Relaxed structures from a DFT study of Ir(CH2CHCH2)3 adsorbed on Ir(211)

They can include metastable forms and reference structures, such as a clean host or a free molecule. Learned potentials proposed many of the starting structures, and made any amorphous part.

A slab (C9H15Ir121), relaxed in rev-vdW-DF2 with the first 60 atoms held:
145
Lattice="13.643 0 0 -2.7286 13.3674 0 0 0 25" pbc="T T F"
Ir 6.822 0 6
Ir -0.273 1.337 6
Ir 6.276 2.674 6
Ir -0.819 4.01 6
Ir 5.73 5.347 6
Ir -1.364 6.684 6
Ir 5.184 8.02 6
Ir -1.91 9.357 6
Ir 4.639 10.694 6
Ir -2.456 12.031 6
Ir 2.183 0.446 6.788
Ir 8.732 1.782 6.788
Ir 1.637 3.119 6.788
Ir 8.186 4.456 6.788
Ir 1.091 5.792 6.788
Ir 7.64 7.129 6.788
Ir 0.546 8.466 6.788
Ir 7.094 9.803 6.788
Ir 0 11.139 6.788
Ir 6.549 12.476 6.788
Ir 11.187 0.891 7.575
Ir 4.093 2.228 7.575
Ir 10.642 3.565 7.575
Ir 3.547 4.901 7.575
Ir 10.096 6.238 7.575
Ir 3.002 7.575 7.575
Ir 9.55 8.912 7.575
Ir 2.456 10.248 7.575
Ir 9.004 11.585 7.575
Ir 1.91 12.922 7.575
Ir 0 0 8.363
Ir 6.549 1.337 8.363
Ir -0.546 2.674 8.363
Ir 6.003 4.01 8.363
Ir -1.091 5.347 8.363
Ir 5.457 6.684 8.363
Ir -1.637 8.02 8.363
Ir 4.912 9.357 8.363
Ir -2.183 10.694 8.363
Ir 4.366 12.031 8.363
Ir 9.004 0.446 9.151
Ir 1.91 1.782 9.151
Ir 8.459 3.119 9.151
Ir 1.364 4.456 9.151
Ir 7.913 5.792 9.151
Ir 0.819 7.129 9.151
Ir 7.367 8.466 9.151
Ir 0.273 9.803 9.151
Ir 6.822 11.139 9.151
Ir -0.273 12.476 9.151
Ir 4.366 0.891 9.938
Ir 10.914 2.228 9.938
Ir 3.82 3.565 9.938
Ir 10.369 4.901 9.938
Ir 3.274 6.238 9.938
Ir 9.823 7.575 9.938
Ir 2.729 8.912 9.938
Ir 9.277 10.248 9.938
Ir 2.183 11.585 9.938
Ir 8.732 12.922 9.938
Ir 13.344 1.323 10.705
Ir 6.251 2.67 10.722
Ir 12.796 4.011 10.723
Ir 5.715 5.342 10.723
Ir 12.251 6.685 10.705
Ir 5.16 8.011 10.727
Ir 11.7 9.354 10.716
Ir 4.614 10.689 10.721
Ir 11.159 12.021 10.709
Ir 4.069 13.364 10.724
Ir 0.508 8.46 11.45
Ir 2.146 0.437 11.451
Ir 8.704 1.779 11.463
Ir 1.593 3.12 11.468
Ir 8.161 4.442 11.461
Ir 1.052 5.782 11.472
Ir 7.616 7.118 11.465
Ir 7.062 9.793 11.459
Ir -0.035 11.132 11.451
Ir 6.513 12.471 11.459
Ir 11.185 0.908 12.276
Ir 4.103 2.244 12.264
Ir 10.649 3.559 12.254
Ir 3.549 4.91 12.285
Ir 10.112 6.224 12.274
Ir 3.013 7.552 12.291
Ir 9.561 8.919 12.277
Ir 2.465 10.233 12.27
Ir 8.999 11.607 12.29
Ir 1.917 12.921 12.251
Ir 0.005 0 13.099
Ir 13.09 2.683 13.132
Ir 6.008 4.019 13.147
Ir 5.443 6.684 13.134
Ir 11.992 8.022 13.12
Ir 4.918 9.349 13.142
Ir 11.456 10.7 13.137
Ir 4.352 12.023 13.148
Ir 6.556 1.346 13.155
Ir -1.094 5.368 13.191
Ir 8.951 0.425 13.779
Ir 1.91 1.747 13.776
Ir 8.47 3.116 13.797
Ir 1.325 4.396 13.795
Ir 7.889 5.779 13.778
Ir 0.78 7.184 13.759
Ir 7.364 8.458 13.791
Ir 0.239 9.814 13.78
Ir 6.785 11.139 13.776
Ir -0.291 12.472 13.777
Ir 4.277 0.86 14.499
Ir 3.735 3.496 14.499
Ir 2.62 8.927 14.501
Ir 9.168 10.242 14.507
Ir 2.078 11.574 14.499
Ir 8.661 12.883 14.531
Ir 10.849 2.188 14.569
Ir 10.306 4.891 14.577
Ir 3.074 6.201 14.619
Ir 9.711 7.536 14.554
Ir -0.782 4.038 15.527
H 0.169 1.431 15.726
H 0.184 6.503 16.146
H 11.872 0.135 16.339
C 11.726 1.291 16.279
C 13.057 1.941 16.337
C 2.065 5.48 16.448
C 0.555 5.521 16.508
C 10.418 7.061 16.491
C 10.342 5.58 16.599
H 11.434 7.467 16.606
H 2.5 4.515 16.745
C 2.885 6.631 16.714
H 9.354 5.222 16.934
H 2.388 7.581 16.947
H 11.036 1.509 17.11
C 11.479 4.777 17.102
H 9.702 7.599 17.135
H 3.855 6.498 17.203
C -0.097 2.888 17.263
H 0.989 2.96 17.361
H 11.111 3.861 17.58
H 0.301 5.446 17.58
H 12.121 5.34 17.793
H 12.985 3.143 18.164

A slab (C9H15Ir121), relaxed in rev-vdW-DF2 with the first 60 atoms held:
145
Lattice="13.643 0 0 -2.7286 13.3674 0 0 0 25" pbc="T T F"
Ir 6.822 0 6
Ir -0.273 1.337 6
Ir 6.276 2.674 6
Ir -0.819 4.01 6
Ir 5.73 5.347 6
Ir -1.364 6.684 6
Ir 5.184 8.02 6
Ir -1.91 9.357 6
Ir 4.639 10.694 6
Ir -2.456 12.031 6
Ir 2.183 0.446 6.788
Ir 8.732 1.782 6.788
Ir 1.637 3.119 6.788
Ir 8.186 4.456 6.788
Ir 1.091 5.792 6.788
Ir 7.64 7.129 6.788
Ir 0.546 8.466 6.788
Ir 7.094 9.803 6.788
Ir 0 11.139 6.788
Ir 6.549 12.476 6.788
Ir 11.187 0.891 7.575
Ir 4.093 2.228 7.575
Ir 10.642 3.565 7.575
Ir 3.547 4.901 7.575
Ir 10.096 6.238 7.575
Ir 3.002 7.575 7.575
Ir 9.55 8.912 7.575
Ir 2.456 10.248 7.575
Ir 9.004 11.585 7.575
Ir 1.91 12.922 7.575
Ir 0 0 8.363
Ir 6.549 1.337 8.363
Ir -0.546 2.674 8.363
Ir 6.003 4.01 8.363
Ir -1.091 5.347 8.363
Ir 5.457 6.684 8.363
Ir -1.637 8.02 8.363
Ir 4.912 9.357 8.363
Ir -2.183 10.694 8.363
Ir 4.366 12.031 8.363
Ir 9.004 0.446 9.151
Ir 1.91 1.782 9.151
Ir 8.459 3.119 9.151
Ir 1.364 4.456 9.151
Ir 7.913 5.792 9.151
Ir 0.819 7.129 9.151
Ir 7.367 8.466 9.151
Ir 0.273 9.803 9.151
Ir 6.822 11.139 9.151
Ir -0.273 12.476 9.151
Ir 4.366 0.891 9.938
Ir 10.914 2.228 9.938
Ir 3.82 3.565 9.938
Ir 10.369 4.901 9.938
Ir 3.274 6.238 9.938
Ir 9.823 7.575 9.938
Ir 2.729 8.912 9.938
Ir 9.277 10.248 9.938
Ir 2.183 11.585 9.938
Ir 8.732 12.922 9.938
Ir 6.799 0.002 10.706
Ir 13.355 1.331 10.712
Ir 6.251 2.668 10.714
Ir 12.802 4.004 10.714
Ir 5.705 5.345 10.717
Ir 12.258 6.686 10.718
Ir 5.165 8.011 10.715
Ir 11.714 9.356 10.72
Ir 4.616 10.688 10.733
Ir 11.177 12.026 10.709
Ir 2.149 0.434 11.455
Ir 8.695 1.762 11.474
Ir 1.604 3.114 11.454
Ir 8.149 4.451 11.455
Ir 1.056 5.79 11.455
Ir 7.601 7.139 11.479
Ir 0.519 8.466 11.459
Ir 7.055 9.779 11.519
Ir -0.022 11.131 11.46
Ir 6.506 12.467 11.492
Ir 10.647 3.558 12.246
Ir 10.098 6.245 12.241
Ir 8.992 11.583 12.24
Ir 11.174 0.886 12.255
Ir 4.096 2.219 12.263
Ir 3.549 4.916 12.266
Ir 2.998 7.591 12.282
Ir 9.542 8.916 12.257
Ir 2.445 10.249 12.282
Ir 1.914 12.912 12.277
Ir 13.61 -0.001 13.133
Ir 6.527 1.335 13.099
Ir 13.083 2.665 13.142
Ir 5.997 4.007 13.141
Ir 12.535 5.336 13.13
Ir 5.441 6.686 13.102
Ir 4.898 9.346 13.14
Ir 4.346 12.048 13.136
Ir 12 8.022 13.17
Ir 11.457 10.698 13.159
Ir 1.872 1.773 13.773
Ir 8.447 3.131 13.772
Ir 1.327 4.447 13.775
Ir 7.9 5.754 13.755
Ir 0.783 7.111 13.77
Ir 0.243 9.799 13.779
Ir 6.785 11.139 13.844
Ir -0.311 12.482 13.771
Ir 8.964 0.449 13.901
Ir 7.353 8.451 14.027
Ir 4.24 0.9 14.502
Ir 10.84 2.234 14.496
Ir 3.702 3.541 14.496
Ir 10.293 4.876 14.494
Ir 3.158 6.183 14.502
Ir 9.819 7.536 14.499
Ir 9.242 10.283 14.5
Ir 8.657 12.898 14.503
Ir 2.653 8.876 14.583
Ir 2.11 11.607 14.584
Ir 4.548 10.673 15.438
C 8.261 0.468 15.927
H 7.579 1.328 15.978
C 7.465 7.518 16.035
H 6.862 6.608 16.125
H 4.857 8.044 16.066
C 6.84 8.795 16.151
C 5.394 8.939 16.416
H 9.166 0.703 16.511
H 8.482 7.415 16.457
H 7.48 9.598 16.537
C 4.869 12.64 16.522
C 2.35 8.953 16.674
C 1.833 11.383 16.666
H 0.792 11.058 16.825
H 1.272 8.816 16.857
H 3.876 12.851 16.925
C 2.842 10.328 16.96
H 6.679 11.559 16.976
C 5.591 11.573 17.108
H 2.92 8.155 17.167
H 2.001 12.339 17.181
H 5.222 9.058 17.499
H 3.404 10.448 17.9
H 5.246 11.131 18.046

A slab (C9H15Ir121), relaxed in rev-vdW-DF2 with the first 60 atoms held:
145
Lattice="13.643 0 0 -2.7286 13.3674 0 0 0 25" pbc="T T F"
Ir 6.822 0 6
Ir -0.273 1.337 6
Ir 6.276 2.674 6
Ir -0.819 4.01 6
Ir 5.73 5.347 6
Ir -1.364 6.684 6
Ir 5.184 8.02 6
Ir -1.91 9.357 6
Ir 4.639 10.694 6
Ir -2.456 12.031 6
Ir 2.183 0.446 6.788
Ir 8.732 1.782 6.788
Ir 1.637 3.119 6.788
Ir 8.186 4.456 6.788
Ir 1.091 5.792 6.788
Ir 7.64 7.129 6.788
Ir 0.546 8.466 6.788
Ir 7.094 9.803 6.788
Ir 0 11.139 6.788
Ir 6.549 12.476 6.788
Ir 11.187 0.891 7.575
Ir 4.093 2.228 7.575
Ir 10.642 3.565 7.575
Ir 3.547 4.901 7.575
Ir 10.096 6.238 7.575
Ir 3.002 7.575 7.575
Ir 9.55 8.912 7.575
Ir 2.456 10.248 7.575
Ir 9.004 11.585 7.575
Ir 1.91 12.922 7.575
Ir 0 0 8.363
Ir 6.549 1.337 8.363
Ir -0.546 2.674 8.363
Ir 6.003 4.01 8.363
Ir -1.091 5.347 8.363
Ir 5.457 6.684 8.363
Ir -1.637 8.02 8.363
Ir 4.912 9.357 8.363
Ir -2.183 10.694 8.363
Ir 4.366 12.031 8.363
Ir 9.004 0.446 9.151
Ir 1.91 1.782 9.151
Ir 8.459 3.119 9.151
Ir 1.364 4.456 9.151
Ir 7.913 5.792 9.151
Ir 0.819 7.129 9.151
Ir 7.367 8.466 9.151
Ir 0.273 9.803 9.151
Ir 6.822 11.139 9.151
Ir -0.273 12.476 9.151
Ir 4.366 0.891 9.938
Ir 10.914 2.228 9.938
Ir 3.82 3.565 9.938
Ir 10.369 4.901 9.938
Ir 3.274 6.238 9.938
Ir 9.823 7.575 9.938
Ir 2.729 8.912 9.938
Ir 9.277 10.248 9.938
Ir 2.183 11.585 9.938
Ir 8.732 12.922 9.938
Ir 13.342 1.327 10.72
Ir 6.253 2.668 10.718
Ir 12.797 3.999 10.714
Ir 5.706 5.343 10.72
Ir 12.255 6.67 10.708
Ir 5.158 8.016 10.718
Ir 11.699 9.357 10.736
Ir 4.623 10.688 10.711
Ir 11.168 12.037 10.705
Ir 4.071 13.362 10.717
Ir 2.152 0.433 11.472
Ir 8.7 1.776 11.454
Ir 1.604 3.099 11.456
Ir 8.153 4.448 11.459
Ir 1.059 5.781 11.454
Ir 7.614 7.123 11.457
Ir 0.501 8.468 11.471
Ir 7.068 9.791 11.458
Ir -0.042 11.135 11.483
Ir 6.521 12.465 11.456
Ir 11.2 0.863 12.298
Ir 4.102 2.215 12.257
Ir 10.648 3.574 12.287
Ir 3.558 4.887 12.26
Ir 10.102 6.262 12.283
Ir 3.007 7.577 12.257
Ir 9.548 8.931 12.298
Ir 2.443 10.266 12.278
Ir 9.017 11.581 12.263
Ir 1.903 12.932 12.264
Ir 6.538 1.337 13.14
Ir -0.539 2.668 13.138
Ir 5.992 3.999 13.141
Ir -1.078 5.343 13.117
Ir 4.909 9.351 13.142
Ir 4.358 12.037 13.117
Ir -2.719 13.356 13.118
Ir 5.459 6.682 13.152
Ir 12.002 8.004 13.17
Ir 11.444 10.703 13.164
Ir 6.762 11.129 13.742
Ir 8.963 0.44 13.77
Ir 1.897 1.782 13.779
Ir 8.435 3.115 13.779
Ir 1.355 4.439 13.785
Ir 7.873 5.775 13.776
Ir 0.827 7.091 13.781
Ir 7.346 8.441 13.788
Ir 0.242 9.748 13.806
Ir -0.313 12.437 13.869
Ir 10.801 2.199 14.505
Ir 3.731 3.53 14.502
Ir 10.297 4.855 14.511
Ir 3.193 6.203 14.498
Ir 2.652 8.861 14.496
Ir 2.181 11.539 14.519
Ir 8.625 12.945 14.546
Ir 4.261 0.847 14.59
Ir 9.748 7.529 14.573
Ir 9.155 10.211 14.611
Ir -1.898 9.507 15.521
C -0.242 12.207 15.998
H -0.48 7.206 16.099
C 1.144 12.8 16.143
C 8.368 11.441 16.286
H 1.945 11.932 16.34
H 10.905 5.775 16.387
C 10.383 6.785 16.444
H -1.019 12.893 16.372
H 0.554 10.256 16.46
C -0.408 10.785 16.512
H 7.302 11.318 16.496
H 8.743 12.511 16.492
C -0.971 7.958 16.73
C 9.257 10.403 16.753
H 10.931 11.707 16.846
H 4.09 0.051 17.037
H 9.477 6.647 17.049
C 11.287 7.827 16.993
C 10.678 10.651 17.012
H 8.787 9.543 17.242
H -0.326 8.399 17.495
H -0.707 10.808 17.574
H 10.898 8.316 17.892
H 11.009 10.329 18.01

A slab (C9H15Ir121), relaxed in rev-vdW-DF2 with the first 60 atoms held:
145
Lattice="13.643 0 0 -2.7286 13.3674 0 0 0 25" pbc="T T F"
Ir 6.822 0 6
Ir -0.273 1.337 6
Ir 6.276 2.674 6
Ir -0.819 4.01 6
Ir 5.73 5.347 6
Ir -1.364 6.684 6
Ir 5.184 8.02 6
Ir -1.91 9.357 6
Ir 4.639 10.694 6
Ir -2.456 12.031 6
Ir 2.183 0.446 6.788
Ir 8.732 1.782 6.788
Ir 1.637 3.119 6.788
Ir 8.186 4.456 6.788
Ir 1.091 5.792 6.788
Ir 7.64 7.129 6.788
Ir 0.546 8.466 6.788
Ir 7.094 9.803 6.788
Ir 0 11.139 6.788
Ir 6.549 12.476 6.788
Ir 11.187 0.891 7.575
Ir 4.093 2.228 7.575
Ir 10.642 3.565 7.575
Ir 3.547 4.901 7.575
Ir 10.096 6.238 7.575
Ir 3.002 7.575 7.575
Ir 9.55 8.912 7.575
Ir 2.456 10.248 7.575
Ir 9.004 11.585 7.575
Ir 1.91 12.922 7.575
Ir 0 0 8.363
Ir 6.549 1.337 8.363
Ir -0.546 2.674 8.363
Ir 6.003 4.01 8.363
Ir -1.091 5.347 8.363
Ir 5.457 6.684 8.363
Ir -1.637 8.02 8.363
Ir 4.912 9.357 8.363
Ir -2.183 10.694 8.363
Ir 4.366 12.031 8.363
Ir 9.004 0.446 9.151
Ir 1.91 1.782 9.151
Ir 8.459 3.119 9.151
Ir 1.364 4.456 9.151
Ir 7.913 5.792 9.151
Ir 0.819 7.129 9.151
Ir 7.367 8.466 9.151
Ir 0.273 9.803 9.151
Ir 6.822 11.139 9.151
Ir -0.273 12.476 9.151
Ir 4.366 0.891 9.938
Ir 10.914 2.228 9.938
Ir 3.82 3.565 9.938
Ir 10.369 4.901 9.938
Ir 3.274 6.238 9.938
Ir 9.823 7.575 9.938
Ir 2.729 8.912 9.938
Ir 9.277 10.248 9.938
Ir 2.183 11.585 9.938
Ir 8.732 12.922 9.938
Ir 6.798 -0.001 10.722
Ir 13.348 1.321 10.7
Ir 6.246 2.671 10.732
Ir 12.797 4.004 10.72
Ir 5.714 5.342 10.725
Ir 12.25 6.681 10.711
Ir 5.162 8.013 10.72
Ir 11.701 9.354 10.718
Ir 4.615 10.692 10.721
Ir 11.158 12.021 10.71
Ir 2.15 0.439 11.453
Ir 8.702 1.784 11.463
Ir 1.601 3.114 11.464
Ir 8.163 4.447 11.46
Ir 1.047 5.777 11.47
Ir 7.611 7.119 11.461
Ir 0.505 8.459 11.45
Ir 7.059 9.796 11.457
Ir -0.036 11.132 11.451
Ir 6.514 12.475 11.459
Ir 2.459 10.251 12.248
Ir 11.187 0.907 12.266
Ir 4.098 2.249 12.3
Ir 10.645 3.574 12.266
Ir 3.547 4.888 12.293
Ir 10.115 6.221 12.279
Ir 3.01 7.566 12.261
Ir 9.558 8.926 12.276
Ir 8.997 11.607 12.285
Ir 1.914 12.936 12.26
Ir 13.099 2.653 13.117
Ir 6.011 4.01 13.145
Ir 5.453 6.677 13.139
Ir 11.999 8.018 13.111
Ir 4.906 9.357 13.142
Ir 11.458 10.69 13.139
Ir 4.35 12.025 13.147
Ir -2.726 13.36 13.107
Ir 6.552 1.349 13.154
Ir 12.548 5.342 13.19
Ir 8.957 0.436 13.775
Ir 1.89 1.723 13.764
Ir 8.469 3.117 13.804
Ir 1.303 4.477 13.793
Ir 7.889 5.781 13.785
Ir 0.8 7.164 13.779
Ir 7.345 8.464 13.783
Ir 0.249 9.804 13.776
Ir 6.779 11.14 13.775
Ir -0.298 12.46 13.78
Ir 4.275 0.828 14.503
Ir 3.166 6.269 14.495
Ir 9.689 7.55 14.527
Ir 2.628 8.911 14.5
Ir 9.158 10.246 14.5
Ir 2.081 11.563 14.498
Ir 8.677 12.886 14.527
Ir 10.848 2.204 14.559
Ir 3.632 3.539 14.597
Ir 10.329 4.908 14.609
Ir -0.718 3.891 15.532
H -0.641 6.503 16.033
H 11.811 0.009 16.314
C 11.473 1.137 16.273
C 10.965 5.946 16.445
C 10.519 7.362 16.431
C 2.44 3.352 16.461
H 1.472 5.275 16.528
C 12.435 5.704 16.543
H 11.325 8.101 16.549
H 2.275 2.281 16.637
C 1.214 4.207 16.635
C 12.599 1.986 16.733
C 3.768 3.83 16.715
H -0.05 1.531 16.796
H 10.595 1.17 16.936
H 3.91 4.881 16.994
H 4.519 3.149 17.128
H 10.357 5.315 17.119
H 9.674 7.576 17.104
C 12.296 3.166 17.465
H 11.238 3.382 17.644
H -0.868 5.645 17.59
H 0.891 4.059 17.679
H -0.688 3.494 18.269
